Relaxed structures: Pnma SnSe(100) on P42/mnm SnO2(100)

3 cells of SnSe(100) on 4 of SnO2(100), with [001] along [010]; the film is strained by +3.9% and +3.1% in the plane and −1.8% along its normal. The learned potential PET-MAD placed the film on the substrate, for up to three pairs of terminations. DFT then relaxed up to 6 Å on each side of the interface, with the rest of the substrate held and the rest of the film rigid, and the same atoms of each slab alone.

The strained slab of Pnma SnSe(100) alone (24 Se and 24 Sn atoms), relaxed in r2SCAN+rVV10:
48
Lattice="0 4.7519 0 -12.8193 0 0 0 0 33.6" pbc="T T F"
Sn -8.551 2.994 6.841
Sn -4.278 2.993 6.844
Sn -0.003 2.993 6.843
Se -10.686 1.192 7.112
Se -6.415 1.193 7.112
Se -2.141 1.193 7.114
Se -8.55 3.572 9.486
Se -4.277 3.572 9.488
Se -0.004 3.572 9.488
Sn -10.687 0.617 9.783
Sn -6.414 0.617 9.783
Sn -2.141 0.617 9.784
Sn -12.817 1.81 12.468
Sn -8.544 1.81 12.468
Sn -4.271 1.81 12.468
Se -10.68 3.597 12.797
Se -6.407 3.597 12.797
Se -2.134 3.597 12.797
Se -12.818 1.217 15.158
Se -8.545 1.217 15.158
Se -4.272 1.217 15.158
Sn -10.681 4.182 15.489
Sn -6.408 4.182 15.489
Sn -2.135 4.182 15.489
Sn -8.545 2.933 18.107
Sn -4.272 2.933 18.107
Sn 0.001 2.933 18.107
Se -10.682 1.145 18.441
Se -6.409 1.145 18.441
Se -2.136 1.145 18.441
Se -8.547 3.519 20.798
Se -4.274 3.519 20.798
Se -0.001 3.519 20.798
Sn -10.682 0.555 21.131
Sn -6.409 0.555 21.131
Sn -2.136 0.555 21.131
Sn -8.563 1.777 23.975
Sn -4.29 1.777 23.975
Sn -0.017 1.777 23.975
Se -10.697 3.589 24.248
Se -6.424 3.589 24.248
Se -2.151 3.589 24.248
Se -8.557 1.202 26.639
Se -4.284 1.202 26.639
Se -0.011 1.202 26.639
Sn -10.694 4.138 26.908
Sn -6.421 4.138 26.908
Sn -2.148 4.138 26.908
